Relaxed structures: I4/mcm Hf2Ge(211) on Fm-3m Cu(110)

2 cells of Hf2Ge(211) on 10 of Cu(110), with [01-1] along [3-32]; the film is strained by +3.4% and −1.7% in the plane and −0.4% along its normal. The learned potential PET-MAD placed the film on the substrate, for up to three pairs of terminations. DFT then relaxed up to 6 Å on each side of the interface, with the rest of the substrate held and the rest of the film rigid, and the same atoms of each slab alone.

The interface (100 Cu, 20 Ge and 40 Hf atoms), relaxed in r2SCAN+rVV10:
160
Lattice="-7.5718 3.5694 0 -2.5239 -10.7081 0 0 0 38.4" pbc="T T F"
Cu -3.782 -8.925 7.131
Cu -8.83 -5.356 7.131
Cu -6.306 -5.356 7.131
Cu -3.782 -5.356 7.131
Cu -8.83 -1.787 7.131
Cu -6.306 -1.787 7.131
Cu -3.782 -1.787 7.131
Cu -1.258 -1.787 7.131
Cu -6.306 1.783 7.131
Cu -3.782 1.783 7.131
Cu -7.568 -7.141 8.266
Cu -5.044 -7.141 8.266
Cu -2.52 -7.141 8.266
Cu -7.568 -3.571 8.266
Cu -5.044 -3.571 8.266
Cu -2.52 -3.571 8.266
Cu -7.568 -0.002 8.266
Cu -5.044 -0.002 8.266
Cu -2.52 -0.002 8.266
Cu -7.568 3.568 8.266
Cu -6.305 -8.923 9.563
Cu -3.781 -8.923 9.563
Cu -8.829 -5.354 9.563
Cu -6.305 -5.354 9.563
Cu -3.781 -5.354 9.563
Cu -8.829 -1.784 9.563
Cu -6.305 -1.785 9.563
Cu -3.781 -1.784 9.563
Cu -1.257 -1.784 9.563
Cu -6.305 1.785 9.563
Cu -7.57 -7.139 10.798
Cu -5.046 -7.139 10.798
Cu -2.523 -7.139 10.798
Cu -7.57 -3.57 10.798
Cu -5.046 -3.57 10.798
Cu -2.523 -3.57 10.798
Cu -7.57 0 10.798
Cu -5.046 0 10.798
Cu -2.523 0 10.798
Cu -7.57 3.569 10.798
Cu -3.786 -8.924 12.036
Cu -8.834 -5.354 12.036
Cu -6.31 -5.354 12.036
Cu -3.786 -5.354 12.036
Cu -1.262 -5.354 12.036
Cu -6.31 -1.785 12.036
Cu -3.786 -1.785 12.036
Cu -1.262 -1.785 12.036
Cu -6.31 1.785 12.036
Cu -3.786 1.785 12.036
Cu -7.568 -7.144 13.242
Cu -5.062 -7.132 13.29
Cu -2.538 -7.107 13.281
Cu -5.041 -3.562 13.304
Cu -2.514 -3.578 13.345
Cu -7.578 -3.535 13.286
Cu -7.572 -0.054 13.348
Cu -5.028 -0.053 13.289
Cu -2.523 -0.068 13.34
Cu -0.023 -0.031 13.283
Cu -8.864 -5.336 14.444
Cu -6.311 1.733 14.437
Cu -3.837 -8.924 14.482
Cu -6.319 -5.314 14.523
Cu -3.793 -5.355 14.577
Cu -1.281 -5.352 14.64
Cu -3.77 -1.864 14.637
Cu -6.305 -1.83 14.634
Cu -3.794 1.738 14.566
Cu -1.227 -1.885 14.681
Cu -7.624 -7.097 15.646
Cu -2.614 -10.656 15.736
Cu -2.574 -7.197 15.761
Cu -5.151 -7.087 15.788
Cu -7.58 -3.592 15.778
Cu -5.069 -0.093 15.788
Cu -4.975 -3.628 15.871
Cu -2.601 -0.113 15.878
Cu -2.51 -3.625 15.988
Cu -7.585 -0.212 16.116
Cu -6.441 1.828 16.746
Cu -4.079 -8.908 16.873
Cu -8.855 -5.31 16.853
Cu -4.038 1.857 17.043
Cu -3.653 -5.587 17.135
Cu -6.3 -5.315 17.082
Cu -6.346 -2.192 17.284
Cu -8.834 -2.096 17.331
Cu -1.262 -1.773 17.278
Cu -3.776 -1.844 17.436
Cu -7.781 -6.944 18.065
Cu -5.571 -0.105 18.101
Cu -2.797 -10.403 18.195
Cu -2.874 0.275 18.344
Cu -2.673 -7.905 18.435
Cu -5.069 -7.131 18.371
Cu -4.709 -4.012 18.415
Cu -2.211 -3.692 18.454
Cu -7.715 -3.932 18.596
Cu -6.673 1.835 18.985
Ge -5.737 -2.367 19.685
Ge -6.841 -7.985 19.868
Hf -2.867 -6.019 20.01
Hf -1.522 -1.037 20.095
Hf -7.767 -0.543 20.173
Hf -8.975 -6.018 20.348
Hf -5.95 -5.371 20.405
Hf -4.599 0.007 20.528
Hf -4.434 -8.806 20.664
Hf -3.357 -3.324 20.834
Ge -7.872 -3.354 20.968
Ge -6.573 1.92 21.247
Ge -2.418 -7.774 22.275
Ge -1.146 -2.5 22.365
Hf -6.997 -7.809 22.611
Hf -5.77 -2.465 22.555
Hf -4.377 -5.803 22.857
Hf -3.095 -0.481 22.913
Hf -2.607 -10.575 23.024
Hf -1.342 -5.251 22.986
Hf -7.518 -5.011 23.302
Hf -6.237 0.274 23.37
Ge -4.533 -8.609 23.559
Ge -3.292 -3.274 23.612
Ge -5.399 -4.078 24.87
Ge -4.137 1.277 24.87
Hf -2.418 -7.667 25.123
Hf -1.156 -2.313 25.123
Hf -8.611 -7.454 25.432
Hf -7.349 -2.1 25.432
Hf -5.562 -6.874 25.579
Hf -4.3 -1.52 25.579
Hf -2.927 -4.888 25.885
Hf -1.665 0.466 25.885
Ge -7.517 -4.901 26.14
Ge -6.255 0.453 26.14
Ge -9.637 -5.709 27.407
Ge -8.375 -0.355 27.407
Hf -5.404 -3.96 27.721
Hf -4.142 1.394 27.721
Hf -4.019 -7.287 28.019
Hf -2.757 -1.933 28.019
Hf -8.543 -3.15 28.115
Hf -7.281 2.204 28.115
Hf -7.148 -6.531 28.443
Hf -5.886 -1.177 28.443
Ge -2.927 -4.733 28.669
Ge -1.665 0.621 28.669
Hf -9.586 -5.556 30.192
Ge -5.085 -5.561 30.166
Hf -8.325 -0.202 30.192
Ge -3.824 -0.207 30.166
Hf -7.02 -3.607 30.504
Hf -5.758 1.747 30.504
Hf -5.174 -8.318 30.586
Hf -3.912 -2.964 30.586
Hf -2.5 -6.31 30.856
Hf -1.238 -0.956 30.856
Ge -7.262 -6.506 31.346
Ge -6 -1.152 31.346

The strained slab of I4/mcm Hf2Ge(211) alone (20 Ge and 40 Hf atoms), relaxed in r2SCAN+rVV10:
60
Lattice="-7.5718 3.5694 0 -2.5239 -10.7081 0 0 0 25.6" pbc="T T F"
Ge -6.88 -8.032 6.938
Ge -5.618 -2.678 6.938
Hf -2.9 -6.482 7.446
Hf -1.638 -1.128 7.446
Hf -9.019 -6.232 7.689
Hf -7.757 -0.878 7.689
Hf -5.923 -5.612 7.798
Hf -4.66 -0.258 7.798
Hf -4.598 -8.98 8.11
Ge -7.855 -3.656 8.136
Hf -3.336 -3.626 8.11
Ge -6.593 1.698 8.136
Ge -2.428 -8.056 9.631
Ge -1.165 -2.702 9.631
Hf -7.047 -8.066 9.845
Hf -5.785 -2.712 9.845
Hf -4.381 -6.063 10.192
Hf -3.119 -0.709 10.192
Hf -1.358 -5.512 10.278
Hf -0.096 -0.158 10.278
Hf -7.528 -5.274 10.581
Hf -6.266 0.08 10.581
Ge -4.554 -8.861 10.895
Ge -3.292 -3.507 10.895
Ge -5.417 -4.32 12.163
Ge -4.155 1.034 12.163
Hf -2.436 -7.91 12.416
Hf -1.174 -2.556 12.416
Hf -8.629 -7.697 12.725
Hf -7.367 -2.343 12.725
Hf -5.579 -7.117 12.871
Hf -4.317 -1.763 12.871
Hf -2.945 -5.131 13.178
Hf -1.683 0.223 13.178
Ge -7.534 -5.144 13.433
Ge -6.272 0.21 13.433
Ge -9.655 -5.952 14.7
Ge -8.393 -0.598 14.7
Hf -5.422 -4.202 15.014
Hf -4.16 1.152 15.014
Hf -4.037 -7.53 15.312
Hf -2.775 -2.176 15.312
Hf -8.561 -3.392 15.408
Hf -7.299 1.962 15.408
Hf -7.166 -6.773 15.736
Hf -5.904 -1.419 15.736
Ge -2.945 -4.976 15.962
Ge -1.683 0.378 15.962
Hf -9.604 -5.799 17.485
Ge -5.103 -5.804 17.458
Hf -8.342 -0.445 17.485
Ge -3.841 -0.45 17.458
Hf -7.038 -3.85 17.797
Hf -5.776 1.504 17.797
Hf -5.192 -8.561 17.879
Hf -3.93 -3.207 17.879
Hf -2.518 -6.553 18.149
Hf -1.255 -1.199 18.149
Ge -7.28 -6.749 18.639
Ge -6.018 -1.395 18.639
